Relaxed point defects in CoSbS (P213)

Each is one defect in a periodic cell, named by the atoms that it adds and removes. Nearby atoms may have rearranged, and its site needn't be the most stable one. Unless it was free, the lattice is the bulk crystal's, which may come from another functional.

One interstitial H atom (Co16HS16Sb16, charge -1), loosely relaxed in r2SCAN:
49
Lattice="5.8319 -5.8319 -5.8319 5.8319 5.8319 -5.8319 5.8319 -5.8319 5.8319" pbc="T T T"
S 12.388 -0.742 -9.488
Co 8.674 -0.115 -8.665
S 9.482 -2.219 -8.057
Sb 10.945 0.704 -8.02
Sb 12.427 -2.176 -6.604
S 8.041 0.714 -6.581
S 13.911 -5.096 -6.531
Co 8.847 -3.016 -5.963
Co 8.858 2.795 -5.965
Co 5.954 -5.727 -5.746
Co 11.757 -5.714 -5.737
S 5.16 -3.603 -5.155
S 10.965 -3.62 -5.148
Sb 9.484 -0.747 -5.093
H 6.436 -0.417 -4.668
S 12.402 -6.557 -3.672
Sb 8.034 -3.692 -3.682
Sb 13.874 -3.665 -3.686
Sb 8.032 2.118 -3.692
S 6.697 -0.906 -3.203
Co 11.604 -2.792 -3.088
Co 5.766 2.995 -3.06
Co 5.759 -2.887 -2.974
Co 8.653 -5.957 -2.877
Co 2.866 -0.117 -2.85
Co 8.731 -0.134 -2.763
Sb 10.904 -5.059 -2.307
S 9.475 -8.057 -2.247
S 3.664 -2.231 -2.219
S 9.52 -2.226 -2.214
Sb 5.107 0.747 -2.176
Sb 12.407 -7.955 -0.783
Sb 12.422 -2.172 -0.782
S 8.049 -5.132 -0.734
Sb 6.605 -2.169 -0.725
S 2.227 0.712 -0.732
Co 8.874 -8.841 -0.129
Co 11.739 -5.631 -0.122
Co 8.878 -3.033 -0.123
Co 5.933 -5.741 0.082
S 10.986 -3.648 0.649
Sb 9.553 -6.564 0.69
S 5.129 -3.656 0.702
Sb 3.664 -0.765 0.705
Sb 9.513 -0.748 0.727
Sb 8.043 -3.676 2.15
S 6.577 -6.536 2.159
Co 5.76 -2.835 2.785
Sb 5.155 -5.091 3.644

One interstitial H atom (Co16HS16Sb16, atomic moments summing to 1.1 μB), loosely relaxed in r2SCAN:
49
Lattice="5.8319 -5.8319 -5.8319 5.8319 5.8319 -5.8319 5.8319 -5.8319 5.8319" pbc="T T T"
Co 11.569 -2.81 -8.849
Co 8.658 -0.103 -8.641
S 9.461 -2.205 -8.035
Sb 12.394 -2.161 -6.57
Sb 6.572 3.659 -6.572
S 8.033 -5.112 -6.54
S 13.876 -5.046 -6.496
S 8.033 0.714 -6.536
Co 8.834 -3.016 -5.935
Co 8.84 2.806 -5.928
Co 5.916 -5.731 -5.727
Co 11.738 -5.708 -5.711
Co 5.91 0.109 -5.749
S 10.95 -3.617 -5.12
Sb 9.477 -0.747 -5.091
S 5.131 2.201 -5.125
Sb 8.006 -3.656 -3.658
Sb 13.857 -3.662 -3.654
S 6.494 -0.702 -3.704
Sb 8.009 2.176 -3.652
S 12.377 -6.55 -3.629
S 6.542 -6.542 -3.629
S 12.374 -0.711 -3.624
Co 5.713 -2.825 -3.04
Co 11.59 -2.813 -3.03
Co 8.653 -5.93 -2.82
Co 2.819 -0.094 -2.809
Co 8.62 -0.136 -2.768
S 9.457 -8.033 -2.204
Sb 5.097 -5.086 -2.177
Sb 10.929 -5.088 -2.188
S 3.629 -2.201 -2.196
S 9.536 -2.24 -2.216
Sb 5.096 0.747 -2.171
H 7.752 -1.034 -1.966
Sb 12.39 -8.003 -0.752
Sb 6.586 -2.138 -0.769
S 8.029 -5.112 -0.71
Co 8.841 -8.83 -0.101
Co 8.846 -3.037 -0.094
Co 5.915 -5.723 0.107
S 10.945 -9.458 0.697
Sb 9.473 -6.565 0.742
S 5.125 -3.621 0.7
Sb 9.476 -0.75 0.742
Sb 3.646 -0.74 0.738
Sb 8.012 -3.658 2.174
Co 5.725 -2.818 2.807
Sb 5.103 -5.089 3.662

One interstitial H atom (Co36HS36Sb36, charge +1), relaxed in r2SCAN:
109
Lattice="0 -5.8319 -11.6637 -11.6637 0 5.8319 -5.8319 11.6637 0" pbc="T T T"
Sb -3.668 -3.646 -9.478
S -5.122 -0.709 -9.462
Sb -3.652 2.168 -9.476
S -5.143 5.106 -9.473
Co -5.933 3.012 -8.85
Co -5.937 -2.813 -8.847
Co -8.847 -0.103 -8.649
Co -3.014 -0.102 -8.645
Co -8.862 5.743 -8.614
Sb -6.577 -5.089 -8.001
S -8.038 -2.204 -8.04
S -2.207 -2.205 -8.037
Sb -6.57 0.734 -8.003
S -8.04 3.62 -8.029
Sb -6.574 6.568 -8.001
S -9.465 -5.136 -6.556
Sb -10.92 -2.174 -6.575
Sb -5.095 -2.177 -6.572
Sb -10.921 3.651 -6.571
Sb -5.094 3.653 -6.574
S -9.455 0.71 -6.539
S -3.625 0.715 -6.542
S -9.459 6.55 -6.531
Co -8.656 -3.026 -5.939
Co -2.819 -3.019 -5.931
Co -14.446 2.802 -5.923
Co -8.65 2.81 -5.931
Co -11.601 -5.771 -5.774
Co -11.562 0.095 -5.731
Co -5.729 0.099 -5.73
Co -11.563 5.931 -5.732
Co -5.731 5.931 -5.733
S -12.387 -3.642 -5.14
S -6.547 -3.631 -5.122
Sb -13.836 -0.748 -5.086
Sb -8.009 -0.749 -5.094
Sb -2.182 -0.745 -5.103
S -12.365 2.195 -5.115
S -6.544 2.201 -5.121
Sb -13.837 5.087 -5.093
Sb -8.01 5.085 -5.09
S -6.54 8.033 -5.12
Sb -9.494 -3.659 -3.658
Sb -9.489 2.171 -3.654
Sb -3.672 2.184 -3.664
Sb -9.5 8.001 -3.658
S -10.954 -0.718 -3.63
S -5.122 -0.709 -3.63
S -10.957 5.118 -3.631
S -5.123 5.121 -3.634
Co -11.771 -2.826 -3.022
Co -5.937 -2.818 -3.019
Co -11.765 3.012 -3.017
Co -5.937 3.018 -3.016
Co -5.926 8.841 -3.017
Co -8.849 -0.105 -2.817
Co -3.017 -0.091 -2.822
Co -14.689 5.727 -2.828
Co -8.852 5.732 -2.816
S -8.04 -2.208 -2.213
Sb -12.4 0.733 -2.172
Sb -6.573 0.738 -2.174
S -13.87 3.626 -2.208
S -8.039 3.626 -2.21
Sb -12.409 6.565 -2.178
Sb -6.576 6.558 -2.179
S -8.043 9.455 -2.214
Sb -5.027 9.383 -0.752
H -6.619 10.869 -0.785
Sb -10.924 -2.18 -0.745
S -9.455 0.715 -0.711
S -3.615 0.72 -0.714
Sb -10.915 3.658 -0.749
Sb -5.094 3.654 -0.741
S -15.288 6.545 -0.719
S -9.456 6.55 -0.707
S -3.612 6.534 -0.712
Sb -10.934 9.481 -0.747
Co -14.483 2.816 -0.105
Co -8.643 2.816 -0.107
Co -2.819 2.813 -0.1
Co -14.479 8.646 -0.11
Co -8.654 8.648 -0.094
Co -11.561 0.098 0.102
Co -5.726 0.098 0.098
Co -11.561 5.931 0.097
Co -5.728 5.935 0.098
Sb -8.009 -0.742 0.732
S -12.374 2.21 0.697
S -6.54 2.202 0.711
Sb -13.842 5.09 0.731
Sb -8.006 5.09 0.737
S -12.374 8.031 0.709
S -6.546 8.04 0.716
Sb -8.11 10.911 0.805
S -10.949 -0.717 2.209
Sb -9.481 2.184 2.167
S -10.95 5.129 2.197
Sb -15.314 8.001 2.162
Sb -9.497 7.997 2.186
S -10.967 10.952 2.211
Co -11.755 3.047 2.803
Co -11.766 8.844 2.816
Co -8.851 -0.098 3.011
Co -14.681 5.733 3.008
Sb -12.414 0.8 3.558
S -13.877 3.636 3.62
S -13.861 9.457 3.615
Sb -12.404 6.567 3.658

One interstitial Li atom (Co16LiS16Sb16, charge +1), loosely relaxed in r2SCAN:
49
Lattice="5.8319 -5.8319 -5.8319 5.8319 5.8319 -5.8319 5.8319 -5.8319 5.8319" pbc="T T T"
S 12.379 -0.728 -9.473
Co 11.559 -2.79 -8.856
Co 8.662 -0.103 -8.657
S 9.45 -2.19 -8.06
Sb 12.429 -2.167 -6.591
S 8.027 -5.126 -6.534
S 8.058 0.709 -6.547
Co 8.867 -3.04 -5.973
Co 14.687 -3.028 -5.953
Co 8.85 2.803 -5.956
Co 5.926 -5.729 -5.742
Co 11.754 -5.709 -5.715
Co 5.919 0.097 -5.725
S 10.968 -3.611 -5.118
Sb 9.632 -0.682 -5.146
Li 7.551 -1.705 -4.652
S 12.391 -6.541 -3.656
Sb 13.86 -3.659 -3.67
Sb 8 2.169 -3.681
Sb 8.06 -3.796 -3.61
S 6.408 -0.575 -3.485
Co 5.749 -2.794 -3.022
Co 11.577 -2.815 -3.028
Co 8.686 -5.993 -2.808
Co 8.653 -0.099 -2.833
S 9.459 -8.06 -2.228
Sb 5.118 -5.077 -2.206
Sb 10.956 -5.101 -2.179
S 3.64 -2.203 -2.213
S 9.464 -2.218 -2.222
Sb 10.933 0.723 -2.198
Sb 4.998 0.852 -2.079
Sb 12.335 -8.042 -0.893
Sb 6.584 -2.146 -0.751
S 8.066 -5.126 -0.712
Sb 12.403 -2.178 -0.75
S 8.045 0.718 -0.726
Co 8.851 -3.022 -0.126
Co 5.991 -5.708 0.068
S 10.962 -9.461 0.681
Sb 9.487 -6.588 0.749
S 5.139 -3.62 0.673
S 10.955 -3.636 0.699
Sb 3.659 -0.767 0.731
Sb 9.485 -0.745 0.724
Sb 8.018 -3.667 2.139
S 6.572 -6.553 2.198
Co 5.725 -2.838 2.742
Co 8.639 -5.929 3.023

One interstitial Zn atom (Co16S16Sb16Zn, charge +2), loosely relaxed in r2SCAN:
49
Lattice="5.8319 -5.8319 -5.8319 5.8319 5.8319 -5.8319 5.8319 -5.8319 5.8319" pbc="T T T"
S 12.36 -0.713 -9.481
S 9.433 -2.17 -8.023
Sb 10.907 0.717 -7.995
Sb 12.465 -2.178 -6.666
S 7.96 0.857 -6.695
S 8.021 -5.098 -6.534
Co 14.673 -3.028 -5.965
Co 8.823 2.827 -5.981
Co 8.813 -3.013 -5.922
Co 5.908 -5.722 -5.728
Co 11.747 -5.733 -5.737
S 10.98 -3.673 -5.199
Zn 7.846 -0.77 -5.19
Sb 10.139 -1.112 -4.703
S 12.367 -6.535 -3.67
Sb 13.837 -3.637 -3.695
Sb 8.009 2.149 -3.704
Sb 7.957 -3.712 -3.65
S 6.461 -0.791 -3.457
Co 11.504 -2.731 -3.109
Co 5.73 3.021 -3.066
Co 5.69 -2.842 -2.999
Co 8.637 -5.955 -2.84
Co 14.459 -5.925 -2.837
Co 2.847 -0.089 -2.792
Co 8.682 -0.135 -2.781
Sb 10.892 -5.066 -2.267
S 9.427 -8.045 -2.247
S 9.411 -2.251 -2.156
S 3.618 -2.196 -2.215
Sb 5.06 0.809 -2.149
Sb 12.242 -8.055 -0.844
Sb 12.372 -2.149 -0.76
S 8.059 -5.102 -0.743
Sb 6.536 -2.192 -0.728
S 8.036 0.712 -0.724
Co 8.828 -3.025 -0.106
Co 11.622 -5.644 -0.004
Co 6.062 -5.72 0.065
S 10.93 -9.472 0.721
Sb 9.46 -6.572 0.728
S 5.106 -3.67 0.687
S 10.906 -3.616 0.662
Sb 3.637 -0.753 0.722
Sb 9.468 -0.74 0.737
Sb 8.019 -3.641 2.174
S 6.691 -6.48 2.269
Co 5.703 -2.831 2.746
Sb 5.102 -5.067 3.68

One interstitial Mg atom (Co16MgS16Sb16, charge +2), loosely relaxed in r2SCAN:
49
Lattice="5.8319 -5.8319 -5.8319 5.8319 5.8319 -5.8319 5.8319 -5.8319 5.8319" pbc="T T T"
S 12.356 -0.713 -9.479
S 9.432 -2.166 -8.012
Sb 10.897 0.711 -7.989
S 7.911 0.928 -6.77
Sb 12.467 -2.178 -6.673
S 8.023 -5.103 -6.533
Co 14.672 -3.023 -5.971
Co 8.829 -3.029 -5.923
Co 5.91 -5.718 -5.723
Co 11.753 -5.743 -5.731
S 10.99 -3.701 -5.207
Mg 7.875 -0.691 -5.206
Sb 10.195 -1.18 -4.657
S 12.365 -6.544 -3.67
Sb 7.956 -3.707 -3.654
Sb 13.834 -3.635 -3.707
Sb 8.008 2.145 -3.712
S 6.438 -0.789 -3.451
Co 11.504 -2.73 -3.111
Co 5.729 3.017 -3.067
Co 5.685 -2.846 -2.998
Co 14.456 -5.924 -2.854
Co 8.632 -5.958 -2.841
Co 2.853 -0.09 -2.788
Co 8.693 -0.14 -2.769
S 9.426 -8.05 -2.253
Sb 10.886 -5.063 -2.275
S 3.615 -2.192 -2.218
S 9.407 -2.256 -2.138
Sb 5.065 0.807 -2.143
Sb 12.241 -8.064 -0.848
Sb 12.368 -2.143 -0.76
S 8.052 -5.101 -0.743
Sb 6.533 -2.201 -0.725
S 8.04 0.713 -0.722
Co 2.988 -2.987 -0.156
Co 8.83 -3.028 -0.102
Co 11.593 -5.639 -0.007
Co 6.058 -5.725 0.068
S 10.924 -9.473 0.717
Sb 9.446 -6.572 0.727
S 5.101 -3.684 0.682
S 10.902 -3.616 0.661
Sb 3.64 -0.754 0.725
Sb 9.47 -0.744 0.736
Sb 8.022 -3.639 2.179
S 6.703 -6.466 2.277
Co 5.701 -2.84 2.747
Sb 5.1 -5.065 3.691

One interstitial Ag atom (AgCo16S16Sb16, charge +1), loosely relaxed in r2SCAN:
49
Lattice="5.8319 -5.8319 -5.8319 5.8319 5.8319 -5.8319 5.8319 -5.8319 5.8319" pbc="T T T"
Co 11.486 -0.071 -11.366
S 12.333 -0.747 -9.414
Co 11.598 -2.814 -8.831
Co 8.56 -0.17 -8.524
S 9.556 -2.238 -8.06
Sb 10.919 0.707 -7.941
S 13.836 -5.116 -6.518
Sb 12.429 -2.161 -6.545
Sb 6.56 3.702 -6.526
S 8.097 0.85 -6.442
Ag 6.694 -3.896 -6.328
Co 9.048 -2.957 -5.936
Co 14.657 -3.048 -5.899
Co 11.792 -5.729 -5.725
Co 5.915 0.23 -5.721
S 11.008 -3.611 -5.09
S 5.117 2.225 -5.098
Sb 9.54 -6.615 -5.011
Sb 9.539 -0.712 -5.032
S 12.32 -6.499 -3.667
Sb 8.015 -3.657 -3.674
S 6.566 -0.759 -3.679
Sb 13.815 -3.669 -3.596
Sb 8.037 2.184 -3.622
Co 5.7 -2.853 -2.987
Co 11.575 -2.781 -2.992
Co 2.934 -0.161 -2.863
Co 8.638 -5.928 -2.805
Co 8.627 -0.123 -2.803
S 9.508 -8.057 -2.163
Sb 10.864 -4.995 -2.162
S 3.644 -2.222 -2.183
S 9.441 -2.216 -2.185
Sb 5.19 0.711 -2.206
Sb 10.86 0.651 -2.143
Sb 12.748 -7.367 -1.139
S 2.69 0.682 -0.865
S 8.037 -5.136 -0.698
Sb 6.556 -2.189 -0.741
Co 8.813 -3.056 -0.104
Co 3.032 -2.98 -0.075
Co 5.953 -5.724 0.148
Sb 9.536 -6.608 0.709
S 5.14 -3.641 0.737
Sb 9.31 -0.83 0.821
S 10.69 -9.631 0.93
Sb 8.038 -3.724 2.149
S 6.576 -6.537 2.247
Co 5.753 -2.816 2.794

One interstitial Ag atom (AgCo16S16Sb16, charge +3), loosely relaxed in r2SCAN:
49
Lattice="5.8319 -5.8319 -5.8319 5.8319 5.8319 -5.8319 5.8319 -5.8319 5.8319" pbc="T T T"
Co 11.68 -0.062 -11.517
S 12.38 -0.748 -9.445
Co 11.587 -2.807 -8.834
Co 8.585 -0.171 -8.551
S 9.564 -2.238 -8.022
Sb 10.936 0.7 -7.98
Sb 12.455 -2.153 -6.569
S 13.824 -5.118 -6.526
S 8.112 0.836 -6.464
Sb 6.562 3.537 -6.546
Ag 6.852 -3.771 -6.163
Co 14.695 -3.069 -5.886
Co 9.111 -2.825 -5.877
Co 11.757 -5.685 -5.744
Co 5.915 0.252 -5.699
S 11.006 -3.559 -5.082
S 5.072 2.212 -5.052
Sb 9.557 -6.622 -5.005
Sb 9.573 -0.628 -5.001
S 12.337 -6.476 -3.707
S 6.537 -0.714 -3.653
Sb 13.817 -3.675 -3.602
Sb 8.057 -3.632 -3.633
Sb 8.031 2.195 -3.618
Co 5.704 -2.841 -3.011
Co 11.565 -2.782 -3.008
Co 8.645 -5.931 -2.802
Co 8.608 -0.106 -2.786
S 9.524 -8.062 -2.167
Sb 10.858 -5.001 -2.177
S 3.664 -2.27 -2.182
S 9.458 -2.195 -2.151
Sb 5.079 0.719 -2.181
Sb 10.878 0.705 -2.173
Sb 12.713 -7.32 -1.193
S 2.127 0.138 -0.829
S 8.045 -5.122 -0.69
Sb 6.575 -2.175 -0.745
Co 3.07 -3.025 -0.063
Co 8.833 -3.043 -0.07
Co 5.981 -5.706 0.117
Sb 9.532 -6.588 0.722
S 5.159 -3.634 0.723
Sb 9.401 -0.793 0.789
S 10.724 -9.552 0.908
S 6.553 -6.547 2.186
Sb 8.024 -3.723 2.196
Co 5.757 -2.8 2.782
Co 8.641 -6.058 2.989

One interstitial Ag atom (AgCo16S16Sb16, charge +2, atomic moments summing to 1 μB), loosely relaxed in r2SCAN:
49
Lattice="5.8319 -5.8319 -5.8319 5.8319 5.8319 -5.8319 5.8319 -5.8319 5.8319" pbc="T T T"
Co 11.664 -0.094 -11.491
S 12.376 -0.757 -9.437
Co 11.588 -2.815 -8.83
Co 8.59 -0.168 -8.554
S 9.562 -2.239 -8.032
Sb 10.942 0.711 -7.978
Sb 12.437 -2.154 -6.562
S 13.837 -5.119 -6.523
S 8.115 0.847 -6.462
Sb 6.568 3.564 -6.542
Ag 6.779 -3.787 -6.197
Co 14.669 -3.039 -5.9
Co 9.067 -2.839 -5.889
Co 11.76 -5.698 -5.738
Co 5.91 0.247 -5.71
S 10.993 -3.578 -5.092
S 5.08 2.209 -5.056
Sb 9.557 -6.622 -5.008
Sb 9.562 -0.643 -5.008
S 12.336 -6.483 -3.697
S 6.541 -0.719 -3.653
Sb 13.82 -3.673 -3.608
Sb 8.035 -3.635 -3.642
Sb 8.034 2.19 -3.613
Co 5.71 -2.825 -2.992
Co 11.573 -2.785 -3.005
Co 8.65 -5.928 -2.807
Co 8.621 -0.109 -2.789
S 9.519 -8.057 -2.162
Sb 10.864 -5.001 -2.174
S 3.66 -2.256 -2.181
S 9.457 -2.203 -2.162
Sb 5.1 0.717 -2.184
Sb 10.878 0.685 -2.167
Sb 12.748 -7.318 -1.17
S 2.2 0.202 -0.836
S 8.044 -5.122 -0.695
Sb 6.575 -2.169 -0.738
Co 3.07 -3.019 -0.059
Co 8.831 -3.041 -0.075
Co 5.972 -5.71 0.12
Sb 9.536 -6.598 0.71
S 5.163 -3.635 0.73
Sb 9.397 -0.793 0.786
S 10.69 -9.557 0.933
S 6.56 -6.551 2.196
Sb 8.033 -3.723 2.187
Co 5.767 -2.801 2.795
Co 8.68 -6.044 2.971

One interstitial O atom (Co16OS16Sb16), loosely relaxed in r2SCAN:
49
Lattice="5.8319 -5.8319 -5.8319 5.8319 5.8319 -5.8319 5.8319 -5.8319 5.8319" pbc="T T T"
Co 11.576 -2.803 -8.859
Co 8.663 -0.101 -8.629
S 9.524 -2.187 -8.033
Sb 12.414 -2.156 -6.575
Sb 6.59 3.678 -6.559
S 8.057 -5.115 -6.513
S 13.883 -5.112 -6.526
S 8.036 0.707 -6.522
Co 14.657 -3.015 -5.92
Co 8.856 2.797 -5.932
Co 9.136 -3.11 -5.771
Co 5.936 -5.717 -5.719
Co 11.801 -5.748 -5.715
O 7.69 -2.063 -5.731
Co 5.808 0.198 -5.722
Sb 15.324 -6.571 -5.069
S 11.1 -3.686 -5.099
S 5.097 -3.646 -5.093
Sb 9.528 -0.731 -5.048
Sb 7.988 2.136 -3.686
S 6.561 -6.53 -3.624
S 12.391 -6.544 -3.619
Sb 8.07 -3.685 -3.607
Sb 13.871 -3.657 -3.63
S 6.515 -0.693 -3.63
Co 5.762 -2.809 -3.029
Co 11.615 -2.793 -3.007
Co 8.66 -5.948 -2.797
Co 2.825 -0.088 -2.769
Co 8.652 -0.109 -2.799
S 9.395 -8.037 -2.235
Sb 5.107 -5.081 -2.171
Sb 10.916 -5.024 -2.196
S 3.657 -2.201 -2.189
S 9.474 -2.196 -2.159
Sb 10.93 0.726 -2.171
Sb 5.112 0.751 -2.151
Sb 11.885 -7.85 -0.857
S 8.031 -5.092 -0.694
Sb 6.588 -2.173 -0.741
Co 8.851 -3.005 -0.069
Co 5.936 -5.704 0.103
S 5.128 -3.641 0.689
S 10.94 -3.589 0.714
Sb 3.667 -0.756 0.747
Sb 9.41 -6.533 0.792
S 6.552 -6.535 2.211
Sb 8.028 -3.634 2.235
Co 5.703 -2.842 2.756

One interstitial O atom (Co16OS16Sb16, charge +2, atomic moments summing to 2 μB), loosely relaxed in r2SCAN:
49
Lattice="5.8319 -5.8319 -5.8319 5.8319 5.8319 -5.8319 5.8319 -5.8319 5.8319" pbc="T T T"
S 12.375 -0.716 -9.457
S 9.526 -2.195 -8.118
Sb 12.412 -2.167 -6.586
S 7.975 0.803 -6.578
Sb 6.554 3.66 -6.551
S 13.863 -5.098 -6.531
Co 9.102 -3.492 -5.942
Co 5.898 -5.738 -5.708
Co 11.761 -5.71 -5.707
Co 5.846 0.199 -5.701
O 8.102 -1.983 -5.59
Sb 9.498 -6.601 -5.057
S 5.143 -3.617 -5.108
S 11.1 -3.639 -5.018
Sb 9.419 -0.432 -5.05
S 12.384 -6.531 -3.614
Sb 8.01 -3.75 -3.561
Sb 13.876 -3.635 -3.642
S 6.512 -0.678 -3.602
S 12.368 -0.712 -3.621
Sb 7.992 2.2 -3.646
Co 5.746 -2.8 -3.027
Co 11.603 -2.789 -2.992
Co 5.735 3.03 -3.045
Co 8.653 -5.973 -2.779
Co 14.472 -5.917 -2.822
Co 2.795 -0.113 -2.791
Co 8.621 -0.079 -2.793
S 9.466 -8.044 -2.188
Sb 5.092 -5.081 -2.195
Sb 10.908 -5.045 -2.177
S 3.649 -2.199 -2.183
S 9.457 -2.192 -2.243
Sb 10.92 0.734 -2.152
Sb 5.086 0.757 -2.171
Sb 12.131 -7.812 -0.761
S 8.005 -5.127 -0.699
Sb 6.568 -2.153 -0.743
S 2.101 0.55 -0.727
Co 8.863 -8.837 -0.091
Co 3.011 -3.004 -0.089
Co 8.821 -3.024 -0.121
Co 5.92 -5.74 0.088
S 5.125 -3.62 0.727
S 10.916 -3.599 0.711
Sb 9.455 -0.75 0.737
Sb 9.44 -6.55 0.78
Sb 8.028 -3.654 2.19
Co 5.76 -2.82 2.821

One interstitial O atom (Co16OS16Sb16, charge +1, atomic moments summing to 1 μB), loosely relaxed in r2SCAN:
49
Lattice="5.8319 -5.8319 -5.8319 5.8319 5.8319 -5.8319 5.8319 -5.8319 5.8319" pbc="T T T"
S 9.524 -2.216 -8.104
Sb 12.425 -2.167 -6.582
S 7.977 0.812 -6.572
Sb 6.552 3.662 -6.553
S 13.858 -5.104 -6.53
Co 9.089 -3.631 -5.875
Co 5.887 -5.75 -5.716
Co 11.756 -5.701 -5.704
Co 5.852 0.191 -5.701
O 8.163 -1.991 -5.602
Sb 9.472 -6.551 -5.068
S 5.158 -3.623 -5.113
Sb 9.418 -0.458 -5.06
S 11.097 -3.588 -5.029
S 6.546 -6.543 -3.625
S 12.378 -6.525 -3.614
Sb 8.011 -3.76 -3.581
Sb 13.87 -3.634 -3.646
S 6.509 -0.672 -3.594
S 12.367 -0.707 -3.63
Sb 7.994 2.205 -3.644
Co 11.596 -8.645 -3.007
Co 5.75 -2.797 -3.02
Co 11.605 -2.774 -2.998
Co 5.735 3.037 -3.043
Co 8.655 -5.97 -2.76
Co 14.469 -5.915 -2.819
Co 8.623 -0.077 -2.802
S 9.474 -8.047 -2.187
Sb 5.09 -5.08 -2.196
Sb 10.912 -5.038 -2.177
S 3.644 -2.196 -2.182
S 9.452 -2.198 -2.246
Sb 10.913 0.736 -2.157
Sb 5.057 0.779 -2.148
S 2.049 0.569 -0.776
Sb 12.191 -7.823 -0.748
S 8.008 -5.124 -0.694
Sb 6.564 -2.146 -0.741
Co 8.877 -8.843 -0.093
Co 3.014 -2.987 -0.082
Co 8.813 -3.018 -0.112
Co 5.919 -5.738 0.08
S 5.123 -3.611 0.727
S 10.915 -3.604 0.714
Sb 9.453 -0.75 0.745
Sb 9.45 -6.56 0.769
Sb 8.029 -3.652 2.194
Co 8.614 -5.956 3.016

One interstitial P atom (Co16PS16Sb16, charge -1), loosely relaxed in r2SCAN:
49
Lattice="5.8319 -5.8319 -5.8319 5.8319 5.8319 -5.8319 5.8319 -5.8319 5.8319" pbc="T T T"
S 12.417 -0.771 -9.464
Co 8.699 -0.128 -8.652
S 9.531 -2.218 -8.097
Sb 12.348 -2.131 -6.621
Sb 6.619 3.536 -6.617
S 13.909 -5.102 -6.536
S 8.094 0.714 -6.536
Co 8.964 -3.003 -5.989
Co 14.53 -2.935 -6.007
Co 8.864 2.768 -5.919
Co 11.805 -5.719 -5.718
Co 5.94 0.086 -5.745
P 6.199 -3.945 -5.337
Sb 15.424 -6.548 -5.113
S 10.975 -3.632 -5.133
Sb 9.518 -0.757 -5.077
S 5.146 2.159 -5.132
S 12.405 -6.55 -3.656
Sb 8.031 -3.662 -3.674
Sb 13.745 -3.721 -3.646
S 6.6 -0.715 -3.609
Sb 8.05 2.161 -3.646
Co 5.758 3.004 -3.058
Co 11.551 -2.835 -3.02
Co 5.764 -2.696 -2.878
Co 8.671 -5.951 -2.833
Co 2.865 -0.128 -2.84
Co 8.696 -0.105 -2.798
S 9.483 -8.025 -2.193
Sb 5.126 -5.074 -2.164
Sb 10.928 -5.104 -2.185
S 9.512 -2.18 -2.182
Sb 5.143 0.735 -2.18
S 3.567 -2.191 -2.11
Sb 12.56 -7.89 -0.92
S 2.343 0.636 -0.811
S 8.037 -5.074 -0.75
Sb 6.637 -2.145 -0.683
Co 8.909 -2.991 -0.112
Co 0.262 -0.088 -0.015
Co 5.937 -5.721 0.098
Sb 9.485 -6.557 0.701
S 5.157 -3.641 0.698
Sb 3.703 -0.784 0.746
S 10.307 -9.107 1.217
Sb 8.059 -3.679 2.135
S 6.563 -6.563 2.182
Co 5.778 -2.823 2.751
Sb 5.149 -5.101 3.653

One interstitial P atom (Co16PS16Sb16, charge +1, atomic moments summing to 2 μB), loosely relaxed in r2SCAN:
49
Lattice="5.8319 -5.8319 -5.8319 5.8319 5.8319 -5.8319 5.8319 -5.8319 5.8319" pbc="T T T"
S 12.39 -0.758 -9.487
Co 8.681 -0.12 -8.667
S 9.474 -2.194 -8.085
Sb 10.947 0.712 -8.027
Sb 12.412 -2.178 -6.633
S 8.05 0.699 -6.562
Sb 6.614 3.645 -6.605
S 13.941 -5.079 -6.54
Co 8.873 -3.028 -6.013
Co 14.684 -3.025 -5.981
Co 8.862 2.769 -5.956
Co 5.987 -5.737 -5.75
Co 11.758 -5.712 -5.743
S 11.007 -3.636 -5.158
Sb 9.513 -0.747 -5.119
S 5.799 -0.656 -3.957
Sb 8.118 -3.764 -3.81
S 12.419 -6.549 -3.678
Sb 13.898 -3.681 -3.684
Sb 8.035 2.09 -3.673
Co 5.712 -2.839 -3.058
Co 11.633 -2.823 -3.074
Co 5.754 2.997 -3.067
P 7.396 -1.426 -3.023
Co 8.651 -5.971 -2.874
Co 8.891 -0.088 -2.709
S 9.472 -8.047 -2.273
Sb 10.934 -5.101 -2.292
S 9.68 -2.267 -2.157
S 3.606 -2.212 -2.184
Sb 4.996 0.846 -2.11
Sb 12.411 -7.984 -0.823
S 7.99 -5.077 -0.806
S 2.22 0.697 -0.743
Sb 6.605 -2.129 -0.649
Co 11.67 -5.669 -0.062
Co 8.88 -3.017 -0.133
Co 5.942 -5.746 0.067
S 10.961 -9.5 0.62
Sb 9.328 -6.57 0.626
S 10.95 -3.627 0.639
S 5.133 -3.673 0.673
Sb 3.664 -0.792 0.7
Sb 9.531 -0.738 0.719
Sb 8.045 -3.658 2.128
S 6.567 -6.565 2.168
Co 5.782 -2.801 2.734
Co 8.609 -5.927 2.98
Sb 5.251 -5.029 3.651
